Relaxed crystal structures

LiNO3 (R-3c), relaxed in r2SCAN:
{"group": "R-3c", "cell": {"a": 4.678, "c": 14.99}, "sites": [["Li", "6b", 0, 0, 0], ["N", "6a", 0, 0, 0.25], ["O", "18e", 0.2674, 0, 0.25]]}

TlNO3 (Pnma), relaxed in r2SCAN:
{"group": "Pnma", "cell": {"a": 12.168, "b": 7.914, "c": 6.28}, "sites": [["Tl", "8d", 0.1272, 0.003, 0.2631], ["N", "4c", 0.1441, 0.25, 0.7637], ["N", "4c", 0.3964, 0.25, 0.3191], ["O", "4c", 0.2155, 0.25, 0.9095], ["O", "8d", 0.1099, 0.112, 0.6926], ["O", "4c", 0.4696, 0.25, 0.4623], ["O", "4c", 0.4245, 0.25, 0.1291], ["O", "4c", 0.2973, 0.25, 0.3754]]}

Ta3CN (R3m), relaxed in PBEsol:
{"group": "R3m", "cell": {"a": 3.082, "c": 22.483}, "sites": [["Ta", "3a", 0, 0, 0], ["Ta", "3a", 0, 0, 0.7773], ["Ta", "3a", 0, 0, 0.2186], ["C", "3a", 0, 0, 0.3898], ["N", "3a", 0, 0, 0.6076]]}

Hf3CN (R3m), relaxed in PBEsol:
{"group": "R3m", "cell": {"a": 3.243, "c": 23.208}, "sites": [["Hf", "3a", 0, 0, 0], ["Hf", "3a", 0, 0, 0.7766], ["Hf", "3a", 0, 0, 0.2242], ["C", "3a", 0, 0, 0.3906], ["N", "3a", 0, 0, 0.6092]]}

Hf3CN (R3m), relaxed in r2SCAN:
{"group": "R3m", "cell": {"a": 3.257, "c": 23.399}, "sites": [["Hf", "3a", 0, 0, 0], ["Hf", "3a", 0, 0, 0.7766], ["Hf", "3a", 0, 0, 0.2232], ["C", "3a", 0, 0, 0.3897], ["N", "3a", 0, 0, 0.6091]]}

Hf3CN (Fddd), relaxed in r2SCAN:
{"group": "Fddd", "origin": 2, "cell": {"a": 9.203, "b": 6.469, "c": 19.31}, "sites": [["Hf", "16f", 0.125, 0.3677, 0.125], ["Hf", "32h", 0.3665, 0.1279, 0.044], ["N", "16g", 0.125, 0.125, 0.0428], ["C", "16g", 0.125, 0.125, 0.375]]}

Hf3ON (Fddd), relaxed in PBEsol:
{"group": "Fddd", "origin": 2, "cell": {"a": 9.037, "b": 6.252, "c": 19.218}, "sites": [["Hf", "16f", 0.125, 0.373, 0.125], ["Hf", "32h", 0.3725, 0.126, 0.0392], ["N", "16g", 0.125, 0.125, 0.0438], ["O", "16g", 0.125, 0.125, 0.3742]]}

Nb3CN (Fddd), relaxed in r2SCAN:
{"group": "Fddd", "origin": 2, "cell": {"a": 8.875, "b": 6.156, "c": 18.715}, "sites": [["Nb", "16f", 0.125, 0.3748, 0.125], ["Nb", "32h", 0.3694, 0.127, 0.0432], ["C", "16g", 0.125, 0.125, 0.0434], ["N", "16g", 0.125, 0.125, 0.3734]]}

Hf3CN (C2/m), relaxed in r2SCAN:
{"group": "C2/m", "cell": {"a": 5.605, "b": 9.695, "c": 5.615, "beta": 109.83}, "sites": [["Hf", "4i", 0.2622, 0, 0.2521], ["Hf", "8j", 0.2482, 0.3391, 0.262], ["C", "4h", 0, 0.6658, 0.5], ["N", "2b", 0, 0.5, 0], ["N", "2c", 0, 0, 0.5]]}

Hf3CN (R-3), relaxed in r2SCAN:
{"group": "R-3", "cell": {"a": 5.603, "c": 15.727}, "sites": [["Hf", "18f", 0.3255, 0.0023, 0.2502], ["C", "6c", 0, 0, 0.339], ["N", "6c", 0, 0, 0.1619]]}
